Relaxed structures from a DFT study of C on Si's site next to a vacancy of Si in Si (Fd-3m)

They can include metastable forms and reference structures, such as a clean host or a free molecule. Learned potentials proposed many of the starting structures, and made any amorphous part.

A periodic cell (CSi214, charge +1, net moment 1 μB), relaxed in HSE06:
215
Lattice="16.3327 0 0 0 0 16.3327 0 -16.3327 0" pbc="T T T"
Si 0.682 -15.651 0.672
Si 6.114 -15.66 0.656
Si 11.581 -15.665 0.671
Si 14.297 -12.956 0.652
Si 3.399 -12.933 0.661
Si 8.848 -12.942 0.679
Si 0.672 -10.218 0.656
Si 6.12 -10.212 0.679
Si 11.567 -10.226 0.688
Si 3.391 -7.484 0.679
Si 8.836 -7.496 0.691
Si 14.279 -7.489 0.684
Si 0.668 -4.752 0.67
Si 6.107 -4.765 0.688
Si 11.547 -4.785 0.714
Si 8.843 -2.053 0.684
Si 3.376 -2.036 0.652
Si 14.287 -2.046 0.684
Si 4.77 -14.288 2.024
Si 10.219 -14.298 2.038
Si 15.654 -14.293 2.034
Si 2.044 -11.563 2.024
Si 7.49 -11.57 2.037
Si 12.937 -11.589 2.036
Si 10.209 -8.854 2.048
Si 4.762 -8.843 2.037
Si 15.655 -8.846 2.041
Si 2.034 -6.114 2.038
Si 7.479 -6.124 2.048
Si 4.743 -3.395 2.036
Si 15.65 -3.399 2.047
Si 2.039 -0.678 2.034
Si 7.486 -0.677 2.041
Si 12.933 -0.683 2.047
Si 12.929 -6.135 2.062
Si 10.198 -3.404 2.062
Si 8.871 -15.66 3.413
Si 14.297 -15.652 3.403
Si 3.412 -15.648 3.386
Si 0.684 -12.921 3.386
Si 6.131 -12.932 3.396
Si 11.578 -12.942 3.408
Si 3.401 -10.201 3.396
Si 8.849 -10.212 3.407
Si 14.293 -10.211 3.405
Si 0.672 -7.462 3.413
Si 6.12 -7.484 3.407
Si 11.567 -7.494 3.42
Si 3.391 -4.754 3.408
Si 8.839 -4.765 3.42
Si 14.291 -4.76 3.412
Si 0.681 -2.035 3.403
Si 6.122 -2.039 3.405
Si 11.572 -2.041 3.412
Si 2.059 -14.274 4.738
Si 7.503 -14.288 4.758
Si 12.943 -14.298 4.776
Si 4.773 -11.559 4.754
Si 10.219 -11.569 4.764
Si 15.663 -11.57 4.765
Si 2.044 -8.829 4.758
Si 7.49 -8.843 4.765
Si 12.937 -8.841 4.784
Si 4.763 -6.114 4.764
Si 10.21 -6.123 4.78
Si 15.656 -6.085 4.8
Si 2.035 -3.39 4.776
Si 7.491 -3.395 4.784
Si 12.935 -3.398 4.77
Si 4.763 -0.67 4.765
Si 10.248 -0.676 4.8
Si 15.661 -0.671 4.765
Si 0.703 -15.629 6.101
Si 6.141 -15.648 6.116
Si 3.414 -12.919 6.113
Si 8.866 -12.933 6.128
Si 14.302 -12.936 6.131
Si 0.684 -10.192 6.116
Si 6.131 -10.201 6.126
Si 11.578 -10.214 6.137
Si 3.399 -7.466 6.128
Si 8.848 -7.484 6.137
Si 6.119 -4.754 6.137
Si 11.579 -4.753 6.14
Si 3.396 -2.03 6.131
Si 14.297 -2.035 6.126
Si 11.634 -15.663 6.186
Si 14.297 -7.457 6.151
Si 0.67 -4.699 6.186
Si 8.876 -2.036 6.151
Si 4.789 -14.274 7.469
Si 10.232 -14.298 7.493
Si 15.691 -14.287 7.482
Si 7.503 -11.563 7.483
Si 12.943 -11.581 7.493
Si 2.059 -11.544 7.469
Si 4.77 -8.829 7.483
Si 10.219 -8.843 7.493
Si 15.654 -8.839 7.488
Si 2.034 -6.101 7.493
Si 7.49 -6.114 7.493
Si 12.936 -6.081 7.528
Si 4.751 -3.39 7.493
Si 10.251 -3.397 7.528
Si 7.493 -0.678 7.488
Si 2.045 -0.642 7.482
Si 15.66 -3.282 7.572
Si 13.05 -0.673 7.572
Si 8.855 -15.651 8.845
Si 3.426 -15.629 8.824
Si 0.703 -12.907 8.824
Si 6.141 -12.921 8.843
Si 3.412 -10.192 8.843
Si 14.297 -10.208 8.846
Si 0.682 -7.477 8.845
Si 6.125 -2.035 8.846
Si 11.634 -12.992 8.858
Si 8.871 -10.218 8.855
Si 6.114 -7.462 8.855
Si 11.581 -7.476 8.86
Si 8.857 -4.752 8.86
Si 3.341 -4.699 8.858
Si 14.318 -4.692 8.914
Si 11.641 -2.015 8.914
Si 14.574 -15.774 8.969
Si 0.559 -1.759 8.969
C 15.981 -0.351 9.879
Si 13.05 -14.377 10.2
Si 2.045 -14.287 10.169
Si 7.493 -14.294 10.206
Si 4.763 -11.57 10.197
Si 10.248 -11.606 10.204
Si 15.661 -11.571 10.199
Si 12.933 -8.853 10.21
Si 2.039 -8.839 10.206
Si 7.486 -8.846 10.205
Si 4.727 -6.085 10.204
Si 10.206 -6.127 10.211
Si 15.648 -6.125 10.212
Si 7.48 -3.399 10.21
Si 1.955 -3.283 10.2
Si 4.762 -0.672 10.199
Si 10.207 -0.685 10.212
Si 12.927 -3.407 10.338
Si 0.559 -15.774 11.286
Si 11.641 -15.719 11.543
Si 0.613 -4.692 11.543
Si 6.125 -15.652 11.563
Si 8.876 -12.956 11.563
Si 3.396 -12.936 11.557
Si 14.297 -12.931 11.563
Si 0.681 -10.208 11.563
Si 6.122 -10.211 11.567
Si 11.572 -10.217 11.569
Si 3.376 -7.457 11.563
Si 8.843 -7.49 11.581
Si 14.287 -7.49 11.573
Si 6.116 -4.76 11.569
Si 11.551 -4.781 11.631
Si 3.401 -2.035 11.563
Si 8.843 -2.046 11.573
Si 15.66 -14.377 12.81
Si 1.955 -0.673 12.81
Si 4.751 -14.298 12.917
Si 10.251 -14.333 12.924
Si 2.035 -11.581 12.917
Si 7.491 -11.589 12.923
Si 12.935 -11.575 12.925
Si 10.198 -8.867 12.931
Si 15.65 -8.853 12.927
Si 4.743 -8.841 12.923
Si 1.999 -6.081 12.924
Si 7.466 -6.135 12.931
Si 4.757 -3.398 12.925
Si 15.52 -3.405 12.932
Si 12.926 -0.811 12.934
Si 7.48 -0.683 12.927
Si 12.906 -6.17 12.954
Si 10.163 -3.427 12.954
Si 3.341 -15.663 14.226
Si 14.318 -15.719 14.219
Si 0.67 -12.991 14.226
Si 0.613 -2.015 14.219
Si 8.857 -15.665 14.279
Si 6.119 -12.942 14.282
Si 11.579 -12.945 14.281
Si 3.391 -10.214 14.282
Si 8.839 -10.226 14.293
Si 14.291 -10.217 14.288
Si 0.668 -7.476 14.279
Si 6.107 -7.494 14.293
Si 11.547 -7.519 14.313
Si 3.387 -4.753 14.281
Si 8.814 -4.785 14.313
Si 14.229 -4.781 14.308
Si 11.551 -2.104 14.309
Si 6.116 -2.041 14.288
Si 2.034 -14.298 15.628
Si 7.49 -14.298 15.641
Si 12.936 -14.333 15.609
Si 4.763 -11.569 15.641
Si 15.656 -11.606 15.612
Si 2.034 -8.843 15.641
Si 1.999 -3.396 15.608
Si 4.727 -0.676 15.612
Si 10.21 -11.585 15.65
Si 7.479 -8.854 15.651
Si 12.929 -8.867 15.662
Si 4.747 -6.123 15.65
Si 10.195 -6.138 15.665
Si 15.648 -6.127 15.654
Si 7.466 -3.404 15.662
Si 12.906 -3.427 15.697
Si 10.206 -0.684 15.654
Si 15.648 -0.685 15.653

A periodic cell (CSi214, charge -2), relaxed in HSE06:
215
Lattice="16.3327 0 0 0 0 16.3327 0 -16.3327 0" pbc="T T T"
Si 0.675 -15.659 0.674
Si 6.141 -15.658 0.697
Si 11.576 -15.651 0.674
Si 3.383 -12.942 0.663
Si 8.837 -12.927 0.664
Si 14.29 -12.933 0.666
Si 0.666 -10.23 0.658
Si 6.117 -10.21 0.673
Si 11.567 -10.188 0.664
Si 3.398 -7.493 0.682
Si 8.85 -7.476 0.68
Si 14.291 -7.481 0.681
Si 0.683 -4.781 0.689
Si 6.133 -4.758 0.689
Si 11.584 -4.745 0.692
Si 3.412 -2.049 0.694
Si 8.882 -2.031 0.686
Si 14.297 -2.04 0.68
Si 4.753 -14.298 2.032
Si 10.2 -14.286 2.025
Si 15.649 -14.292 2.036
Si 2.032 -11.575 2.034
Si 7.481 -11.565 2.037
Si 12.93 -11.551 2.018
Si 4.762 -8.847 2.044
Si 10.214 -8.827 2.044
Si 15.653 -8.845 2.041
Si 15.655 -3.406 2.045
Si 2.039 -0.685 2.043
Si 12.94 -0.672 2.046
Si 2.045 -6.13 2.06
Si 7.495 -6.114 2.052
Si 12.948 -6.09 2.071
Si 4.776 -3.399 2.065
Si 10.236 -3.381 2.071
Si 7.518 -0.674 2.074
Si 3.4 -15.657 3.405
Si 8.89 -15.64 3.446
Si 14.294 -15.643 3.411
Si 0.677 -12.934 3.403
Si 6.108 -12.928 3.393
Si 11.551 -12.904 3.365
Si 3.39 -10.206 3.401
Si 8.841 -10.191 3.397
Si 14.288 -10.204 3.4
Si 0.67 -7.471 3.431
Si 6.123 -7.476 3.406
Si 11.574 -7.46 3.414
Si 3.402 -4.757 3.426
Si 8.859 -4.745 3.415
Si 0.676 -2.046 3.404
Si 6.129 -2.031 3.438
Si 11.599 -2.013 3.448
Si 14.292 -4.7 3.469
Si 12.909 -14.244 4.723
Si 2.043 -14.297 4.763
Si 7.468 -14.287 4.757
Si 4.751 -11.564 4.767
Si 10.197 -11.555 4.753
Si 15.642 -11.574 4.762
Si 2.033 -8.851 4.78
Si 7.487 -8.827 4.771
Si 12.932 -8.836 4.767
Si 4.77 -6.118 4.782
Si 10.231 -6.082 4.788
Si 15.657 -6.077 4.813
Si 2.033 -3.393 4.788
Si 7.515 -3.381 4.792
Si 4.73 -0.685 4.804
Si 15.665 -0.68 4.768
Si 10.288 -0.637 4.844
Si 12.983 -3.277 4.882
Si 6.118 -15.652 6.133
Si 0.674 -15.644 6.119
Si 14.288 -12.957 6.108
Si 3.39 -12.936 6.125
Si 8.809 -12.904 6.108
Si 0.67 -10.229 6.133
Si 6.108 -10.189 6.124
Si 11.568 -10.206 6.125
Si 3.387 -7.473 6.137
Si 8.858 -7.46 6.131
Si 14.291 -7.473 6.137
Si 6.136 -4.746 6.14
Si 11.66 -15.559 6.216
Si 0.656 -4.679 6.205
Si 11.597 -4.702 6.154
Si 3.339 -2.028 6.195
Si 8.892 -2.014 6.155
Si 14.289 -1.809 6.312
Si 15.384 -14.578 7.433
Si 4.749 -14.298 7.491
Si 10.167 -14.244 7.466
Si 1.947 -11.675 7.498
Si 7.462 -11.551 7.487
Si 12.914 -11.599 7.471
Si 4.729 -8.857 7.498
Si 15.642 -8.858 7.49
Si 10.21 -8.836 7.488
Si 2.026 -6.104 7.502
Si 7.515 -6.09 7.505
Si 12.943 -6.097 7.499
Si 4.752 -3.4 7.499
Si 10.326 -3.276 7.539
Si 7.49 -0.672 7.497
Si 15.653 -3.256 7.601
Si 1.932 -0.685 7.584
Si 13.255 -0.058 7.81
Si 3.381 -15.663 8.845
Si 0.507 -13.136 8.778
Si 11.552 -12.957 8.845
Si 6.11 -12.933 8.846
Si 3.343 -10.267 8.834
Si 8.844 -10.204 8.844
Si 14.278 -10.241 8.834
Si 6.125 -7.481 8.848
Si 11.581 -7.473 8.847
Si 8.913 -4.7 8.849
Si 11.757 -1.809 8.845
Si 8.856 -15.643 8.85
Si 0.667 -7.486 8.851
Si 3.395 -4.758 8.867
Si 14.297 -4.719 8.853
Si 6.124 -2.04 8.854
Si 0.529 -1.88 9.158
Si 12.878 -14.576 9.942
Si 1.905 -14.426 10.194
Si 7.48 -14.292 10.206
Si 15.605 -11.673 10.162
Si 4.71 -11.614 10.208
Si 10.206 -11.574 10.198
Si 2.011 -8.882 10.2
Si 12.934 -8.857 10.198
Si 7.484 -8.845 10.209
Si 4.754 -6.136 10.215
Si 10.257 -6.077 10.214
Si 15.654 -6.103 10.21
Si 2.031 -3.382 10.213
Si 7.489 -3.407 10.211
Si 13.045 -3.256 10.209
Si 4.749 -0.69 10.213
Si 10.213 -0.679 10.222
C 15.934 -0.966 10.49
Si 0.528 -15.979 11.417
Si 14.221 -13.134 11.397
Si 14.602 -1.88 11.417
Si 3.313 -13.014 11.533
Si 0.64 -10.278 11.529
Si 11.648 -4.678 11.545
Si 6.118 -15.66 11.564
Si 11.564 -15.643 11.563
Si 8.847 -12.934 11.566
Si 6.101 -10.23 11.555
Si 11.577 -10.229 11.559
Si 3.388 -7.516 11.562
Si 8.874 -7.471 11.559
Si 14.294 -7.486 11.556
Si 0.695 -4.76 11.584
Si 6.133 -4.781 11.572
Si 3.411 -2.065 11.592
Si 8.848 -2.046 11.565
Si 15.638 -14.426 12.793
Si 12.942 -11.674 12.837
Si 13.028 -0.685 12.821
Si 4.735 -14.307 12.914
Si 10.207 -14.297 12.932
Si 2.018 -11.607 12.907
Si 7.478 -11.575 12.921
Si 4.756 -8.863 12.927
Si 10.223 -8.851 12.922
Si 15.644 -8.882 12.9
Si 2.04 -6.145 12.929
Si 7.504 -6.13 12.934
Si 12.945 -6.104 12.916
Si 4.781 -3.418 12.941
Si 10.232 -3.393 12.922
Si 15.657 -3.382 12.92
Si 2.033 -0.695 12.922
Si 7.487 -0.685 12.928
Si 0.644 -13.014 14.202
Si 14.277 -10.266 14.233
Si 11.639 -2.028 14.228
Si 3.401 -15.676 14.29
Si 8.849 -15.657 14.289
Si 14.288 -15.663 14.27
Si 6.107 -12.942 14.272
Si 11.568 -12.935 14.279
Si 3.385 -10.234 14.274
Si 8.844 -10.206 14.279
Si 0.673 -7.516 14.277
Si 6.125 -7.493 14.287
Si 11.58 -7.472 14.276
Si 3.406 -4.78 14.295
Si 8.87 -4.757 14.291
Si 14.311 -4.758 14.284
Si 0.703 -2.065 14.3
Si 6.138 -2.049 14.301
Si 2.025 -14.307 15.624
Si 7.476 -14.298 15.642
Si 12.935 -14.298 15.638
Si 4.754 -11.58 15.644
Si 10.211 -11.564 15.641
Si 15.651 -11.613 15.599
Si 2.038 -8.863 15.646
Si 12.941 -8.857 15.619
Si 15.658 -6.136 15.644
Si 12.943 -3.399 15.641
Si 10.248 -0.685 15.619
Si 15.657 -0.69 15.638
Si 7.488 -8.847 15.652
Si 4.77 -6.13 15.659
Si 10.225 -6.118 15.66
Si 2.052 -3.418 15.67
Si 7.509 -3.399 15.665
Si 4.775 -0.689 15.664

A periodic cell (CSi214, charge -1, net moment 1 μB), relaxed in HSE06:
215
Lattice="16.3327 0 0 0 0 16.3327 0 -16.3327 0" pbc="T T T"
Si 0.673 -15.662 0.676
Si 6.102 -15.664 0.656
Si 11.567 -15.655 0.7
Si 3.392 -12.949 0.659
Si 8.843 -12.934 0.685
Si 14.288 -12.937 0.705
Si 0.675 -10.193 0.677
Si 6.122 -10.211 0.672
Si 11.572 -10.204 0.69
Si 3.401 -7.479 0.659
Si 8.85 -7.483 0.677
Si 14.298 -7.453 0.678
Si 0.679 -4.753 0.672
Si 6.126 -4.759 0.661
Si 11.582 -4.75 0.684
Si 3.395 -2.042 0.666
Si 8.852 -2.041 0.676
Si 14.296 -2.036 0.682
Si 4.757 -14.298 2.033
Si 2.036 -11.578 2.023
Si 7.485 -11.568 2.042
Si 4.764 -8.843 2.026
Si 10.213 -8.84 2.048
Si 2.043 -6.123 2.029
Si 7.495 -6.115 2.032
Si 4.77 -3.399 2.026
Si 15.659 -3.395 2.049
Si 2.04 -0.685 2.04
Si 7.494 -0.676 2.033
Si 10.21 -14.289 2.058
Si 15.654 -14.309 2.061
Si 12.933 -11.567 2.061
Si 15.653 -8.832 2.054
Si 12.942 -6.102 2.061
Si 10.244 -3.386 2.068
Si 12.943 -0.682 2.062
Si 3.398 -15.654 3.405
Si 8.871 -15.664 3.425
Si 14.306 -15.676 3.443
Si 0.681 -12.933 3.406
Si 6.13 -12.942 3.397
Si 11.581 -12.938 3.427
Si 3.408 -10.223 3.378
Si 8.855 -10.211 3.406
Si 14.3 -10.215 3.428
Si 0.692 -7.472 3.416
Si 6.138 -7.488 3.389
Si 11.582 -7.48 3.408
Si 3.415 -4.771 3.387
Si 8.867 -4.759 3.401
Si 14.314 -4.746 3.438
Si 0.692 -2.045 3.418
Si 6.139 -2.042 3.389
Si 11.64 -2.046 3.476
Si 2.045 -8.875 4.744
Si 4.779 -0.68 4.749
Si 2.043 -14.289 4.773
Si 7.494 -14.298 4.77
Si 12.945 -14.305 4.796
Si 4.773 -11.572 4.754
Si 10.216 -11.569 4.776
Si 15.648 -11.606 4.801
Si 7.501 -8.843 4.763
Si 12.94 -8.839 4.777
Si 4.776 -6.136 4.751
Si 10.236 -6.108 4.773
Si 15.673 -6.104 4.799
Si 2.062 -3.42 4.759
Si 7.502 -3.399 4.758
Si 10.26 -0.678 4.812
Si 15.684 -0.698 4.818
Si 13.056 -3.376 4.891
Si 6.123 -15.654 6.129
Si 3.406 -12.923 6.121
Si 8.869 -12.949 6.135
Si 0.681 -10.219 6.126
Si 6.149 -10.223 6.119
Si 11.583 -10.208 6.137
Si 3.435 -7.542 6.093
Si 8.868 -7.479 6.126
Si 14.305 -7.475 6.141
Si 6.14 -4.771 6.112
Si 11.605 -4.748 6.147
Si 3.426 -2.056 6.101
Si 8.861 -2.042 6.132
Si 11.658 -15.683 6.207
Si 0.692 -15.649 6.159
Si 14.308 -12.994 6.198
Si 0.74 -4.768 6.174
Si 14.507 -2.061 6.35
Si 2.08 -6.203 7.447
Si 2.091 -0.684 7.436
Si 4.754 -14.289 7.484
Si 10.235 -14.309 7.504
Si 2.038 -11.577 7.49
Si 7.505 -11.578 7.491
Si 12.932 -11.584 7.5
Si 4.783 -8.875 7.482
Si 15.653 -8.859 7.491
Si 10.23 -8.831 7.497
Si 7.499 -6.123 7.485
Si 12.979 -6.087 7.51
Si 4.768 -3.42 7.466
Si 10.227 -3.393 7.498
Si 7.487 -0.685 7.487
Si 15.643 -14.389 7.607
Si 13.069 -0.68 7.628
Si 16.019 -3.407 7.801
Si 3.369 -15.649 8.835
Si 6.121 -12.933 8.846
Si 3.401 -10.219 8.846
Si 0.681 -7.497 8.847
Si 6.111 -7.472 8.836
Si 3.353 -4.768 8.787
Si 8.855 -4.753 8.848
Si 6.109 -2.045 8.835
Si 8.851 -15.662 8.854
Si 0.676 -12.938 8.851
Si 11.571 -12.934 8.869
Si 8.85 -10.193 8.852
Si 14.288 -10.215 8.857
Si 11.596 -7.456 8.859
Si 14.366 -4.726 8.887
Si 11.598 -2.041 8.86
Si 14.449 -15.797 9.171
Si 1.726 -3.407 9.841
Si 1.92 -14.389 10.217
Si 7.466 -14.309 10.206
Si 12.943 -14.296 10.221
Si 4.726 -11.606 10.212
Si 10.193 -11.573 10.217
Si 15.641 -11.581 10.219
Si 2.036 -8.859 10.207
Si 12.918 -8.857 10.216
Si 7.474 -8.832 10.207
Si 15.629 -6.17 10.231
Si 4.729 -6.104 10.187
Si 10.243 -6.079 10.217
Si 7.479 -3.395 10.201
Si 13.045 -3.292 10.229
Si 4.709 -0.698 10.176
Si 10.224 -0.677 10.218
C 15.371 -0.398 10.489
Si 0.356 -15.797 11.411
Si 3.177 -2.061 11.353
Si 14.447 -1.725 11.413
Si 0.64 -4.726 11.494
Si 6.09 -4.746 11.546
Si 6.085 -15.676 11.554
Si 11.566 -15.632 11.589
Si 3.329 -12.994 11.552
Si 8.822 -12.937 11.572
Si 14.265 -12.918 11.595
Si 0.671 -10.215 11.572
Si 6.1 -10.215 11.56
Si 11.546 -10.204 11.58
Si 3.386 -7.475 11.555
Si 8.849 -7.453 11.562
Si 14.27 -7.512 11.59
Si 11.634 -4.692 11.56
Si 8.845 -2.036 11.564
Si 4.636 -3.376 12.804
Si 15.631 -3.292 12.815
Si 1.899 -0.68 12.791
Si 4.731 -14.305 12.915
Si 10.188 -14.287 12.939
Si 15.639 -14.296 12.917
Si 2.027 -11.584 12.928
Si 7.466 -11.567 12.927
Si 12.912 -11.553 12.948
Si 15.644 -8.857 12.942
Si 4.75 -8.839 12.92
Si 10.195 -8.826 12.933
Si 2.018 -6.087 12.881
Si 7.466 -6.102 12.918
Si 12.931 -6.104 12.929
Si 10.218 -3.387 12.927
Si 7.465 -0.682 12.917
Si 12.944 -0.674 12.916
Si 3.321 -15.683 14.202
Si 14.3 -4.692 14.226
Si 6.052 -2.046 14.22
Si 8.827 -15.655 14.293
Si 14.271 -15.632 14.294
Si 0.658 -12.934 14.289
Si 6.101 -12.938 14.279
Si 11.556 -12.929 14.304
Si 3.39 -10.208 14.277
Si 8.837 -10.204 14.288
Si 14.28 -10.204 14.314
Si 0.669 -7.456 14.264
Si 6.119 -7.48 14.278
Si 11.566 -7.465 14.294
Si 8.843 -4.75 14.278
Si 3.381 -4.748 14.255
Si 0.667 -2.041 14.262
Si 11.574 -2.021 14.286
Si 2.023 -14.309 15.626
Si 7.47 -14.289 15.65
Si 4.751 -11.569 15.644
Si 2.03 -8.831 15.63
Si 7.48 -8.84 15.647
Si 4.755 -6.108 15.624
Si 15.643 -6.079 15.617
Si 2.029 -3.393 15.633
Si 7.459 -3.386 15.616
Si 12.933 -3.387 15.642
Si 4.715 -0.678 15.6
Si 15.642 -0.677 15.636
Si 12.921 -14.287 15.672
Si 10.201 -11.562 15.659
Si 15.643 -11.573 15.667
Si 12.927 -8.826 15.665
Si 10.204 -6.107 15.656
Si 10.207 -0.673 15.653

A periodic cell (CSi214, charge +1, net moment 1 μB), relaxed in HSE06:
215
Lattice="16.3327 0 0 0 0 16.3327 0 -16.3327 0" pbc="T T T"
Si 0.674 -15.651 0.68
Si 6.1 -15.659 0.67
Si 11.56 -15.647 0.697
Si 3.393 -12.941 0.674
Si 8.84 -12.931 0.687
Si 14.287 -12.92 0.696
Si 0.678 -10.21 0.677
Si 6.123 -10.211 0.676
Si 11.57 -10.2 0.687
Si 3.404 -7.493 0.662
Si 8.851 -7.483 0.676
Si 14.299 -7.461 0.67
Si 0.68 -4.76 0.671
Si 6.132 -4.764 0.663
Si 11.581 -4.753 0.674
Si 3.399 -2.041 0.671
Si 8.849 -2.038 0.678
Si 14.29 -2.034 0.68
Si 4.752 -14.297 2.045
Si 15.65 -14.293 2.049
Si 2.034 -11.589 2.047
Si 7.482 -11.57 2.045
Si 4.763 -8.853 2.035
Si 10.209 -8.842 2.045
Si 15.649 -8.846 2.042
Si 2.043 -6.134 2.021
Si 7.492 -6.123 2.035
Si 12.937 -6.113 2.045
Si 4.773 -3.403 2.021
Si 10.228 -3.394 2.047
Si 15.654 -3.398 2.036
Si 2.038 -0.682 2.036
Si 7.485 -0.677 2.042
Si 12.932 -0.677 2.049
Si 10.202 -14.288 2.059
Si 12.927 -11.562 2.059
Si 3.391 -15.664 3.412
Si 8.857 -15.659 3.426
Si 14.289 -15.65 3.411
Si 0.675 -12.956 3.431
Si 6.123 -12.941 3.404
Si 11.572 -12.932 3.422
Si 3.404 -10.225 3.395
Si 8.851 -10.211 3.404
Si 14.299 -10.218 3.426
Si 0.692 -7.489 3.399
Si 6.135 -7.495 3.392
Si 11.581 -7.484 3.404
Si 3.424 -4.784 3.369
Si 8.864 -4.764 3.395
Si 14.304 -4.751 3.412
Si 6.128 -2.052 3.399
Si 0.684 -2.045 3.399
Si 11.595 -2.035 3.431
Si 2.065 -3.426 4.718
Si 2.035 -14.333 4.807
Si 7.482 -14.297 4.775
Si 12.937 -14.297 4.787
Si 4.761 -11.585 4.766
Si 10.208 -11.569 4.774
Si 15.648 -11.605 4.803
Si 2.043 -8.866 4.754
Si 7.492 -8.853 4.764
Si 12.937 -8.842 4.774
Si 4.777 -6.137 4.75
Si 10.224 -6.122 4.765
Si 15.655 -6.126 4.761
Si 7.506 -3.403 4.754
Si 12.972 -3.396 4.807
Si 4.765 -0.683 4.762
Si 10.244 -0.676 4.803
Si 15.656 -0.684 4.763
Si 6.114 -15.664 6.136
Si 3.392 -12.944 6.135
Si 8.852 -12.941 6.134
Si 0.68 -10.216 6.128
Si 6.132 -10.225 6.123
Si 11.581 -10.213 6.134
Si 3.424 -7.518 6.103
Si 8.864 -7.493 6.123
Si 14.304 -7.475 6.136
Si 0.743 -4.781 6.107
Si 6.158 -4.784 6.103
Si 11.584 -4.753 6.135
Si 3.42 -2.103 6.107
Si 8.856 -2.041 6.128
Si 0.654 -15.719 6.197
Si 11.63 -15.662 6.189
Si 14.302 -12.991 6.19
Si 14.357 -2.014 6.196
Si 4.72 -14.332 7.492
Si 10.22 -14.297 7.499
Si 2.037 -11.575 7.49
Si 7.48 -11.588 7.493
Si 12.937 -11.581 7.499
Si 4.773 -8.866 7.484
Si 15.654 -8.852 7.489
Si 10.228 -8.84 7.493
Si 2.066 -6.169 7.462
Si 7.506 -6.134 7.484
Si 12.972 -6.081 7.492
Si 4.809 -3.426 7.461
Si 10.214 -3.397 7.49
Si 15.781 -3.407 7.48
Si 2.045 -0.81 7.483
Si 7.491 -0.682 7.489
Si 15.644 -14.377 7.606
Si 13.016 -0.672 7.606
Si 3.399 -10.216 8.847
Si 8.849 -10.21 8.849
Si 0.685 -7.489 8.842
Si 6.128 -7.489 8.835
Si 3.42 -4.78 8.784
Si 8.856 -4.76 8.847
Si 6.128 -2.045 8.842
Si 3.331 -15.718 8.873
Si 8.847 -15.651 8.853
Si 6.096 -12.955 8.852
Si 0.674 -12.93 8.853
Si 11.575 -12.936 8.858
Si 14.29 -10.207 8.853
Si 11.595 -7.456 8.852
Si 14.358 -4.691 8.873
Si 11.57 -2.034 8.853
Si 14.413 -15.773 9.129
Si 2.045 -3.404 10.077
Si 1.921 -14.377 10.215
Si 7.478 -14.293 10.21
Si 12.926 -14.287 10.247
Si 4.724 -11.605 10.212
Si 10.209 -11.569 10.218
Si 15.643 -11.57 10.217
Si 2.038 -8.852 10.205
Si 7.485 -8.846 10.211
Si 12.932 -8.839 10.21
Si 4.765 -6.126 10.204
Si 10.244 -6.084 10.212
Si 15.656 -6.124 10.204
Si 7.491 -3.398 10.205
Si 13.016 -3.282 10.215
Si 4.764 -0.684 10.204
Si 10.209 -0.671 10.217
C 15.323 -0.351 10.537
Si 0.398 -15.773 11.447
Si 14.413 -1.758 11.447
Si 0.654 -4.69 11.501
Si 3.331 -2.014 11.502
Si 6.116 -15.65 11.57
Si 11.545 -15.629 11.591
Si 3.337 -12.991 11.558
Si 8.83 -12.92 11.573
Si 14.268 -12.906 11.591
Si 0.674 -10.207 11.569
Si 6.101 -10.218 11.561
Si 11.56 -10.191 11.573
Si 3.391 -7.475 11.556
Si 8.857 -7.461 11.561
Si 14.289 -7.476 11.57
Si 6.115 -4.751 11.556
Si 11.63 -4.698 11.558
Si 8.847 -2.034 11.569
Si 15.644 -3.282 12.844
Si 1.921 -0.672 12.844
Si 4.74 -14.297 12.923
Si 10.182 -14.273 12.947
Si 15.613 -14.287 12.934
Si 2.028 -11.581 12.923
Si 7.468 -11.562 12.933
Si 12.913 -11.543 12.947
Si 4.752 -8.842 12.923
Si 10.202 -8.828 12.933
Si 15.65 -8.839 12.927
Si 2.035 -6.08 12.887
Si 7.482 -6.113 12.923
Si 12.937 -6.1 12.923
Si 4.72 -3.396 12.888
Si 10.22 -3.389 12.923
Si 7.478 -0.677 12.928
Si 12.926 -0.641 12.934
Si 3.337 -15.662 14.229
Si 14.302 -4.698 14.229
Si 8.83 -15.647 14.3
Si 14.268 -15.629 14.314
Si 0.669 -12.936 14.285
Si 6.105 -12.932 14.288
Si 11.557 -12.918 14.302
Si 3.393 -10.213 14.279
Si 8.84 -10.2 14.289
Si 14.287 -10.191 14.3
Si 0.675 -7.456 14.264
Si 6.123 -7.484 14.279
Si 11.572 -7.466 14.288
Si 3.392 -4.752 14.276
Si 8.852 -4.753 14.279
Si 0.674 -2.034 14.29
Si 6.096 -2.035 14.265
Si 11.575 -2.029 14.285
Si 2.028 -14.297 15.64
Si 2.034 -8.84 15.632
Si 4.761 -6.122 15.635
Si 15.648 -6.084 15.615
Si 2.037 -3.397 15.645
Si 7.48 -3.394 15.632
Si 12.937 -3.389 15.64
Si 4.724 -0.676 15.615
Si 7.468 -14.288 15.658
Si 12.913 -14.273 15.677
Si 4.752 -11.569 15.651
Si 10.198 -11.559 15.661
Si 15.641 -11.569 15.651
Si 7.482 -8.842 15.65
Si 12.927 -8.828 15.658
Si 10.208 -6.113 15.651
Si 10.209 -0.669 15.651
Si 15.643 -0.671 15.65
